Relaxed structures: R-3m RbTmS2(10-14) on R-3 ZnSnF6(01-12)

3 cells of RbTmS2(10-14) on 4 of ZnSnF6(01-12), with [12-3-1] along [2-1-10]; the film is strained by +2.7% and +0.6% in the plane and −0.5% along its normal. The learned potential PET-MAD placed the film on the substrate, for up to three pairs of terminations. DFT then relaxed up to 6 Å on each side of the interface, with the rest of the substrate held and the rest of the film rigid, and the same atoms of each slab alone.

The interface (120 F, 21 Rb, 42 S, 20 Sn, 21 Tm and 20 Zn atoms), relaxed in r2SCAN+rVV10:
244
Lattice="-10.0001 0 0 -5 -10.9695 0 0 0 51.84" pbc="T T F"
F -11.791 -6.211 6.535
F -6.791 -6.211 6.535
F -6.791 -0.727 6.535
F -1.791 -0.727 6.535
F -14.153 -10.811 7.844
F -9.153 -10.811 7.844
F -13.511 -8.071 7.787
F -8.511 -8.071 7.787
F -9.153 -5.326 7.844
F -4.153 -5.326 7.844
F -8.511 -2.586 7.787
F -3.511 -2.586 7.787
Sn -12.523 -6.399 8.279
Sn -7.523 -6.399 8.279
Sn -7.523 -0.914 8.279
Sn -2.523 -0.914 8.279
Zn -9.989 -9.165 8.479
Zn -4.989 -9.165 8.479
Zn -9.989 -3.68 8.479
Zn -4.989 -3.68 8.479
F -11.631 -10.182 8.873
F -6.631 -10.182 8.873
F -10.963 -7.513 8.861
F -5.963 -7.513 8.861
F -11.631 -4.697 8.873
F -6.631 -4.697 8.873
F -5.963 -2.029 8.861
F -0.963 -2.029 8.861
F -8.174 -6.596 10.152
F -3.174 -6.596 10.152
F -8.174 -1.111 10.152
F -3.174 -1.111 10.152
F -14.212 -9.354 10.295
F -9.212 -9.354 10.295
F -9.212 -3.869 10.295
F -4.212 -3.869 10.295
F -11.593 -8.549 11.533
F -6.593 -8.549 11.533
F -10.874 -5.777 11.528
F -5.874 -5.777 11.528
F -6.593 -3.064 11.533
F -1.593 -3.064 11.533
F -5.874 -0.293 11.528
F -0.874 -0.293 11.528
Sn -10 -9.58 12.084
Sn -5 -9.58 12.084
Zn -12.5 -6.837 12.084
Zn -7.5 -6.837 12.084
Sn -10 -4.095 12.084
Sn -5 -4.095 12.084
Zn -7.5 -1.353 12.084
Zn -2.5 -1.353 12.084
F -13.391 -10.598 12.626
F -8.391 -10.598 12.626
F -9.13 -7.888 12.631
F -4.13 -7.888 12.631
F -8.391 -5.113 12.626
F -3.391 -5.113 12.626
F -9.13 -2.403 12.631
F -4.13 -2.403 12.631
F -10.739 -9.805 13.907
F -5.739 -9.805 13.907
F -11.761 -7.075 13.943
F -6.761 -7.075 13.943
F -10.739 -4.32 13.907
F -5.739 -4.32 13.907
F -6.761 -1.591 13.943
F -1.761 -1.591 13.943
F -13.37 -8.993 15.219
F -8.37 -8.993 15.219
F -9.109 -6.282 15.224
F -4.109 -6.282 15.224
F -8.37 -3.508 15.219
F -3.37 -3.508 15.219
F -9.109 -0.798 15.224
F -4.109 -0.798 15.224
Zn -10 -10.043 15.766
Zn -5 -10.043 15.766
Sn -12.5 -7.301 15.766
Sn -7.5 -7.301 15.766
Zn -10 -4.558 15.766
Zn -5 -4.558 15.766
Sn -7.5 -1.816 15.766
Sn -2.5 -1.816 15.766
F -10.891 -8.319 16.307
F -5.891 -8.319 16.307
F -11.63 -5.609 16.313
F -6.63 -5.609 16.313
F -10.891 -2.834 16.307
F -5.891 -2.834 16.307
F -6.63 -0.124 16.313
F -1.63 -0.124 16.313
F -14.261 -10.281 17.625
F -9.261 -10.281 17.625
F -13.239 -7.526 17.588
F -8.239 -7.526 17.588
F -9.261 -4.796 17.625
F -4.261 -4.796 17.625
F -8.239 -2.041 17.588
F -3.239 -2.041 17.588
F -11.609 -9.488 18.906
F -6.609 -9.488 18.906
F -10.87 -6.714 18.901
F -5.87 -6.714 18.901
F -11.609 -4.003 18.906
F -6.609 -4.003 18.906
F -5.87 -1.229 18.901
F -0.87 -1.229 18.901
Sn -10.005 -10.507 19.41
Zn -7.497 -7.79 19.441
Sn -10.003 -5.023 19.425
Sn -4.999 -5.025 19.428
Sn -4.996 -10.51 19.478
Zn -12.498 -7.77 19.464
Zn -7.5 -2.278 19.471
Zn -2.47 -2.264 19.508
F -9.141 -8.831 20.006
F -4.101 -8.81 19.988
F -8.418 -6.061 19.988
F -3.421 -6.054 20.023
F -9.113 -3.368 20.026
F -4.117 -3.356 19.994
F -8.367 -0.572 19.959
F -3.418 -0.557 19.976
F -10.844 -10.739 21.179
F -5.727 -10.729 21.233
F -10.75 -5.282 21.242
F -6.742 -7.896 21.31
F -5.721 -5.232 21.272
F -11.798 -7.937 21.384
F -1.782 -2.629 21.398
F -6.849 -2.517 21.427
F -3.998 -1.679 22.38
F -8.257 -9.967 22.47
F -13.292 -9.922 22.84
F -8.918 -7.092 22.771
F -8.411 -4.33 22.841
F -3.401 -4.401 22.906
Zn -4.902 -0.045 22.865
Zn -10.014 -5.447 23.044
F -9.007 -1.458 22.968
Sn -7.379 -8.312 23.123
F -3.886 -7.126 23.064
Zn -5.017 -5.495 23.084
Sn -12.291 -8.296 23.262
Sn -2.469 -2.652 23.268
Sn -7.466 -2.637 23.297
F -10.565 -9.283 23.471
F -5.7 -9.228 23.53
F -10.912 -3.808 23.718
F -6.455 -6.636 23.82
F -5.966 -3.863 23.822
F -6.318 -1.084 23.774
F -1.547 -0.987 23.768
F -11.333 -6.642 23.866
Zn -14.748 -10.899 24.173
F -3.627 -2.394 24.808
F -8.003 -8.754 24.894
F -12.513 -8.915 25.095
F -8.168 -2.689 25.121
S -14.769 -10.655 26.401
Rb -3.288 -0.184 26.629
Rb -4.944 -3.795 26.843
Rb -6.59 -7.526 26.916
S -11.422 -3.162 26.917
S -3.267 -6.711 27.048
Tm -8.962 -2.234 27.196
Tm -12.366 -9.275 27.262
S -9.938 -8.243 27.384
Tm -10.832 -5.687 27.427
S -8.226 -4.793 27.396
S -6.526 -0.906 27.368
S -9.038 -2.061 29.838
Rb -5.758 -10.154 29.936
S -12.446 -9.367 29.899
S -10.723 -5.703 29.99
Rb -2.407 -2.795 30.008
Tm -6.515 -0.986 30.045
Tm -9.857 -8.322 30.084
Rb -4.078 -6.446 30.105
Tm -8.158 -4.668 30.084
S -9.003 -10.884 30.26
S -7.342 -7.265 30.277
S -5.674 -3.574 30.269
S -9.919 -8.255 32.77
S -8.252 -4.598 32.77
S -6.586 -0.941 32.77
Tm -9.03 -10.911 32.998
Rb -13.197 -9.087 33
Tm -7.363 -7.254 32.998
Rb -11.53 -5.43 33
Tm -5.696 -3.598 32.998
Rb -9.863 -1.774 33
S -6.473 -9.916 33.229
S -4.806 -6.26 33.229
S -3.14 -2.603 33.229
S -9.08 -10.817 35.705
S -7.413 -7.16 35.705
S -5.746 -3.504 35.705
Tm -6.523 -9.816 35.933
Rb -10.69 -7.993 35.936
Tm -4.857 -6.16 35.933
Rb -9.024 -4.336 35.936
Tm -3.19 -2.503 35.933
Rb -7.357 -0.68 35.936
S -13.967 -8.822 36.164
S -12.3 -5.165 36.164
S -10.634 -1.509 36.164
S -6.573 -9.723 38.641
S -4.907 -6.066 38.641
S -3.24 -2.409 38.641
Rb -9.851 -10.555 38.871
Tm -4.017 -8.722 38.869
Rb -8.184 -6.899 38.871
Tm -2.351 -5.066 38.869
Rb -6.517 -3.242 38.871
Tm -0.684 -1.409 38.869
S -11.461 -7.728 39.1
S -9.794 -4.071 39.1
S -8.127 -0.415 39.1
S -4.04 -8.742 41.67
S -2.373 -5.086 41.67
S -0.706 -1.429 41.67
Rb -7.266 -9.535 41.875
Tm -11.507 -7.68 41.874
Rb -5.6 -5.878 41.875
Tm -9.84 -4.024 41.874
Rb -3.933 -2.222 41.875
Tm -8.173 -0.367 41.874
S -10.581 -10.301 41.969
S -8.915 -6.645 41.969
S -7.248 -2.988 41.969
Tm -10.469 -10.347 44.606
S -11.392 -7.73 44.634
Tm -8.803 -6.69 44.606
S -9.726 -4.073 44.634
Tm -7.136 -3.034 44.606
S -8.059 -0.417 44.634
S -8.045 -9.237 45.03
S -6.378 -5.58 45.03
S -4.711 -1.924 45.03
Rb -4.69 -8.49 45.065
Rb -3.024 -4.834 45.065
Rb -1.357 -1.177 45.065

The strained slab of R-3m RbTmS2(10-14) alone (21 Rb, 42 S and 21 Tm atoms), relaxed in r2SCAN+rVV10:
84
Lattice="-10.0001 0 0 -5 -10.9695 0 0 0 32" pbc="T T F"
Rb -6.56 -7.497 6.927
Rb -4.893 -3.84 6.927
Rb -3.227 -0.184 6.927
S -4.809 -10.432 6.997
S -3.142 -6.776 6.997
S -1.475 -3.119 6.997
Tm -12.423 -9.307 7.436
S -9.871 -8.251 7.399
Tm -10.756 -5.651 7.436
S -8.204 -4.594 7.399
Tm -9.089 -1.994 7.436
S -6.537 -0.938 7.399
S -12.312 -9.352 10.011
S -10.646 -5.696 10.011
S -8.979 -2.039 10.011
Rb -5.668 -10.103 10.108
Tm -9.758 -8.3 10.117
Rb -4.001 -6.446 10.108
Tm -8.091 -4.644 10.117
Rb -2.334 -2.79 10.108
Tm -6.425 -0.987 10.117
S -8.927 -10.881 10.32
S -7.26 -7.224 10.32
S -5.593 -3.568 10.32
S -9.823 -8.248 12.836
S -8.156 -4.591 12.836
S -6.49 -0.935 12.836
Tm -8.934 -10.904 13.064
Rb -13.101 -9.08 13.067
Tm -7.267 -7.247 13.064
Rb -11.434 -5.424 13.067
Tm -5.6 -3.591 13.064
Rb -9.767 -1.767 13.067
S -6.377 -9.909 13.296
S -4.71 -6.253 13.296
S -3.044 -2.596 13.296
S -8.983 -10.81 15.772
S -7.317 -7.154 15.772
S -5.65 -3.497 15.772
Tm -6.427 -9.81 16
Rb -10.594 -7.986 16.003
Tm -4.761 -6.153 16
Rb -8.928 -4.33 16.003
Tm -3.094 -2.497 16
Rb -7.261 -0.673 16.003
S -13.871 -8.815 16.231
S -12.204 -5.159 16.231
S -10.537 -1.502 16.231
S -6.477 -9.716 18.708
S -4.81 -6.059 18.708
S -3.144 -2.403 18.708
Rb -9.755 -10.548 18.938
Tm -13.921 -8.716 18.936
Rb -8.088 -6.892 18.938
Tm -12.254 -5.059 18.936
Rb -6.421 -3.235 18.938
Tm -10.588 -1.403 18.936
S -11.365 -7.721 19.167
S -9.698 -4.065 19.167
S -8.031 -0.408 19.167
S -13.944 -8.735 21.737
S -12.277 -5.079 21.737
S -10.61 -1.422 21.737
Rb -7.17 -9.528 21.942
Tm -11.411 -7.674 21.941
Rb -5.503 -5.871 21.942
Tm -9.744 -4.017 21.941
Rb -3.837 -2.215 21.942
Tm -8.077 -0.361 21.941
S -10.485 -10.294 22.036
S -8.819 -6.638 22.036
S -7.152 -2.981 22.036
Tm -10.373 -10.34 24.673
S -11.296 -7.723 24.701
Tm -8.707 -6.684 24.673
S -9.63 -4.066 24.701
Tm -7.04 -3.027 24.673
S -7.963 -0.41 24.701
S -7.948 -9.23 25.097
Rb -4.594 -8.484 25.132
S -6.282 -5.574 25.097
Rb -2.928 -4.827 25.132
S -4.615 -1.917 25.097
Rb -1.261 -1.171 25.132
